Relaxed point defects in LiCu4Mg10In5Te20 (I-4)

Each is one defect in a periodic cell, named by the atoms that it adds and removes. Nearby atoms may have rearranged, and its site needn't be the most stable one. Unless it was free, the lattice is the bulk crystal's, which may come from another functional.

Li in place of one Mg atom (Cu16In20Li5Mg39Te80, charge -1), relaxed in r2SCAN+rVV10:
160
Lattice="0 14.182 -12.6682 14.182 0 -12.6682 -14.182 0 -12.6682" pbc="T T T"
Te 0.757 11.946 -33.15
Cu 1.439 9.932 -31.672
Cu -4.25 12.743 -31.666
Te -0.58 9.253 -30.198
Te 3.467 10.577 -30.195
Te -6.269 12.103 -30.174
Te -2.232 13.427 -30.191
In -0.003 7.091 -28.481
Mg 4.22 8.515 -28.461
In -5.659 9.954 -28.463
Mg -1.424 11.327 -28.532
In 2.849 12.758 -28.538
Te 0.693 12.078 -26.905
Te -2.171 6.51 -26.803
Te 2.168 7.666 -26.802
Te 6.327 9.326 -26.815
Te -3.487 10.552 -26.812
Te -9.171 13.357 -26.833
Te 5.009 13.352 -26.839
Mg -1.368 4.283 -25.314
Cu 2.803 5.63 -25.32
Mg -7.072 7.09 -25.324
Mg 7.065 7.087 -25.323
Cu -2.818 8.542 -25.321
Mg 1.364 9.891 -25.312
Cu -8.531 11.341 -25.339
Cu 5.641 11.338 -25.337
Mg -4.267 12.777 -25.325
Mg 9.901 12.781 -25.328
Li 0.001 14.179 -25.339
Te -3.626 3.493 -23.862
Te 4.836 6.335 -23.858
Te -4.845 7.843 -23.856
Te 9.319 7.849 -23.861
Te -10.561 10.7 -23.861
Te 3.621 10.684 -23.863
Te -6.513 12.015 -23.864
Te 7.664 12.017 -23.868
Te 2.094 0.688 -23.763
Te 0.804 5.066 -23.811
Te -0.815 9.116 -23.816
Te -2.096 13.494 -23.765
Te 12.077 13.498 -23.767
In 1.407 2.919 -22.177
Mg 5.644 4.241 -22.206
In -4.171 5.679 -22.16
Li 0.002 7.097 -22.169
In -9.944 8.52 -22.207
In 4.171 8.499 -22.16
Mg -5.649 9.941 -22.204
Mg 8.504 9.946 -22.202
In -1.41 11.263 -22.18
Mg -2.851 1.444 -22.135
In 12.747 11.329 -22.131
Mg 2.851 12.736 -22.137
Mg -11.33 12.767 -22.139
Te -6.406 4.993 -20.576
Te 7.773 4.986 -20.575
Te -7.775 9.195 -20.571
Te 6.405 9.185 -20.576
Te -4.924 0.579 -20.475
Te -0.755 2.246 -20.482
Te 3.595 3.468 -20.479
Te -2.024 6.281 -20.524
Te -12.101 7.918 -20.505
Te 2.025 7.904 -20.522
Te -3.596 10.714 -20.48
Te 10.568 10.713 -20.476
Te 0.754 11.935 -20.485
Te -9.258 13.606 -20.474
Te 4.924 13.601 -20.477
Mg -0.002 0.018 -19.015
Cu 4.247 1.448 -19.003
Mg -5.686 2.824 -19.013
Mg 8.49 2.81 -19.012
Cu -1.451 4.278 -19.019
Mg -11.367 5.69 -18.99
Mg 2.804 5.726 -19.026
Li -7.09 7.09 -19.001
Li 7.09 7.089 -19.002
Mg -2.805 8.457 -19.027
Mg 11.365 8.491 -18.991
Cu 1.452 9.908 -19.017
Mg -8.493 11.37 -19.01
Mg 5.687 11.357 -19.015
Cu -4.249 12.733 -19.003
Mg 0.001 14.162 -19.015
Te 2.235 0.763 -17.523
Te -7.914 2.079 -17.505
Te 6.262 2.08 -17.499
Te -3.461 3.611 -17.528
Te 10.712 3.604 -17.529
Te -13.606 4.929 -17.529
Te 0.579 4.923 -17.534
Te -0.579 9.26 -17.536
Te 3.462 10.574 -17.527
Te -6.264 12.1 -17.5
Te -2.238 13.418 -17.524
Te -9.192 6.407 -17.429
Te 4.99 6.399 -17.432
Te -4.991 7.783 -17.432
Te 9.19 7.774 -17.429
In -2.865 1.438 -15.875
In 11.328 1.421 -15.871
Mg -12.763 2.852 -15.867
Mg 1.425 2.869 -15.875
In -0.001 7.091 -15.856
Mg -1.429 11.312 -15.876
In 2.863 12.744 -15.874
Mg -7.092 0 -15.835
Mg 7.089 -0.001 -15.835
In -8.53 4.226 -15.794
In 5.668 4.24 -15.8
Mg -4.239 5.668 -15.803
Mg 9.957 5.665 -15.793
Mg 4.235 8.514 -15.804
In -5.671 9.94 -15.8
Te -5.012 0.822 -14.165
Te 9.17 0.826 -14.171
Te -0.683 2.099 -14.241
Te 13.487 2.099 -14.239
Te 0.682 12.08 -14.241
Te -10.703 3.625 -14.144
Te 3.488 3.621 -14.142
Te -6.339 4.858 -14.143
Te 7.852 4.852 -14.144
Te -2.163 6.511 -14.139
Te 2.161 7.669 -14.139
Te 6.334 9.321 -14.142
Te -3.491 10.558 -14.142
Mg -9.916 1.402 -12.657
Mg 4.28 1.398 -12.661
Cu -5.652 2.839 -12.672
Cu 8.538 2.84 -12.669
Mg -1.4 4.273 -12.68
Cu 2.842 5.649 -12.667
Cu -2.846 8.53 -12.666
Mg 1.398 9.906 -12.679
Te -7.672 2.167 -11.198
Te 6.516 2.164 -11.199
Te -3.624 3.482 -11.194
Te 0.829 5.007 -11.168
Te 4.856 6.332 -11.193
Te -0.833 9.174 -11.167
Te 2.104 0.682 -11.099
In -7.093 0 -9.503
In 7.091 -0.001 -9.5
Mg -2.857 1.413 -9.474
In 1.43 2.851 -9.464
Mg 5.676 4.236 -9.533
In -4.24 5.661 -9.54
Mg -0.002 7.091 -9.502
Te -4.926 0.573 -7.807
Te -0.761 2.231 -7.814
Te 3.61 3.468 -7.808
Te -2.083 6.262 -7.836
Cu 4.251 1.438 -6.331
Cu -1.441 4.247 -6.337
Te 2.232 0.753 -4.858
Li -0.001 0 -0.001

Mg in place of one In atom (Cu16In19Li4Mg41Te80, charge -1), relaxed in r2SCAN+rVV10:
160
Lattice="0 14.182 -12.6682 14.182 0 -12.6682 -14.182 0 -12.6682" pbc="T T T"
Te 0.768 11.958 -33.145
Cu 1.44 9.94 -31.681
Cu -4.247 12.744 -31.668
Te -0.578 9.262 -30.205
Te 3.468 10.58 -30.201
Te -6.265 12.1 -30.175
Te -2.235 13.419 -30.186
In 2.853 12.768 -28.551
In -0.003 7.097 -28.5
Mg 4.229 8.522 -28.477
In -5.662 9.949 -28.469
Mg -1.423 11.328 -28.536
Te 0.69 12.082 -26.904
Te -2.173 6.514 -26.814
Te 2.172 7.672 -26.818
Te 6.329 9.325 -26.814
Te -3.483 10.559 -26.81
Te -9.163 13.354 -26.848
Te 5.01 13.353 -26.84
Mg 1.403 9.9 -25.35
Mg -1.363 4.304 -25.314
Cu 2.801 5.647 -25.325
Mg -7.084 7.089 -25.332
Mg 7.075 7.084 -25.326
Cu -2.835 8.532 -25.334
Cu -8.534 11.344 -25.341
Cu 5.649 11.342 -25.34
Mg -4.279 12.781 -25.328
Mg 9.917 12.783 -25.317
Li -14.146 14.179 -25.322
Te -3.615 3.477 -23.864
Te 4.843 6.318 -23.864
Te -4.848 7.847 -23.854
Te 9.325 7.848 -23.864
Te -10.558 10.7 -23.862
Te 3.625 10.691 -23.863
Te -6.515 12.018 -23.864
Te 7.669 12.017 -23.869
Te 2.087 0.707 -23.758
Te 0.827 4.974 -23.812
Te -0.822 9.169 -23.835
Te -2.099 13.495 -23.769
Te 12.083 13.508 -23.767
Mg 5.622 4.214 -22.172
In -4.214 5.652 -22.205
Mg 0.016 7.044 -22.207
In -9.949 8.524 -22.21
In 4.221 8.498 -22.208
Mg -5.666 9.948 -22.205
Mg 8.516 9.948 -22.206
Mg -11.341 12.803 -22.175
Mg -2.813 1.446 -22.096
Mg 1.439 2.845 -22.136
In -1.429 11.316 -22.137
In 12.766 11.345 -22.131
Mg 2.858 12.748 -22.14
Te -6.399 4.992 -20.575
Te 7.776 4.989 -20.579
Te -7.776 9.189 -20.57
Te 6.402 9.188 -20.581
Te -4.922 0.581 -20.474
Te -0.73 2.248 -20.503
Te 3.586 3.457 -20.495
Te -2.072 6.264 -20.5
Te -12.101 7.918 -20.504
Te 2.074 7.903 -20.503
Te -3.609 10.715 -20.475
Te 10.577 10.718 -20.483
Te 0.76 11.94 -20.483
Te -9.266 13.606 -20.471
Te 4.922 13.601 -20.475
Mg -0.024 0.046 -19.034
Cu 4.265 1.465 -19.007
Mg -5.685 2.818 -19.008
Mg 8.488 2.814 -19.013
Cu -1.443 4.229 -19.013
Mg 2.845 5.646 -19.026
Mg -11.368 5.693 -18.99
Li -7.09 7.089 -19.001
Li 7.087 7.087 -19.006
Mg -2.812 8.483 -19.002
Mg 11.368 8.497 -18.999
Cu 1.441 9.917 -19.014
Mg -8.496 11.375 -19.021
Mg 5.689 11.36 -19.015
Cu -4.254 12.743 -19
Mg 0.001 14.176 -19.001
Te 2.242 0.763 -17.541
Te -7.916 2.082 -17.504
Te 6.277 2.071 -17.489
Te -3.473 3.62 -17.518
Te 10.715 3.607 -17.533
Te -13.603 4.924 -17.528
Te 0.581 4.922 -17.548
Te -0.579 9.25 -17.534
Te 3.465 10.567 -17.533
Te -6.268 12.101 -17.501
Te -2.239 13.424 -17.522
Te -9.189 6.403 -17.432
Te 4.991 6.41 -17.424
Te -4.99 7.777 -17.431
Te 9.191 7.778 -17.44
In -2.862 1.431 -15.879
In 11.337 1.437 -15.864
Mg -12.758 2.856 -15.855
Mg 1.427 2.856 -15.884
Mg -1.427 11.317 -15.875
In 2.861 12.746 -15.869
Mg -7.089 0 -15.84
Mg 7.102 0.001 -15.825
In -8.538 4.224 -15.789
In 5.669 4.232 -15.803
Mg -4.244 5.664 -15.791
Mg 9.949 5.666 -15.804
In 0.007 7.075 -15.844
Mg 4.233 8.513 -15.797
In -5.665 9.949 -15.798
Te -5.01 0.827 -14.169
Te 9.183 0.824 -14.162
Te -0.685 2.1 -14.243
Te 13.495 2.104 -14.223
Te 0.679 12.074 -14.248
Te -10.704 3.619 -14.124
Te 3.485 3.622 -14.146
Te -6.343 4.853 -14.141
Te 7.855 4.852 -14.142
Te -2.164 6.513 -14.139
Te 2.163 7.671 -14.134
Te 6.335 9.325 -14.142
Te -3.486 10.559 -14.142
Li 0.002 0.001 -12.671
Mg 4.281 1.4 -12.665
Cu -5.659 2.836 -12.668
Cu 8.542 2.84 -12.665
Mg -1.403 4.273 -12.682
Cu 2.84 5.647 -12.668
Cu -2.84 8.533 -12.667
Mg 1.399 9.909 -12.675
Mg -9.947 1.368 -12.629
Te -7.679 2.169 -11.205
Te 6.515 2.165 -11.2
Te -3.625 3.484 -11.198
Te 0.824 5.011 -11.169
Te 4.855 6.33 -11.191
Te -0.831 9.18 -11.165
Te 2.105 0.686 -11.1
In -7.11 0.009 -9.504
In 7.096 0.001 -9.497
Mg -2.864 1.423 -9.471
In 1.43 2.859 -9.466
Mg 5.672 4.235 -9.535
In -4.236 5.662 -9.537
Mg 0 7.098 -9.505
Te -4.93 0.577 -7.81
Te -0.761 2.233 -7.816
Te 3.609 3.468 -7.807
Te -2.077 6.266 -7.838
Cu 4.251 1.439 -6.33
Cu -1.438 4.251 -6.339
Te 2.236 0.757 -4.852
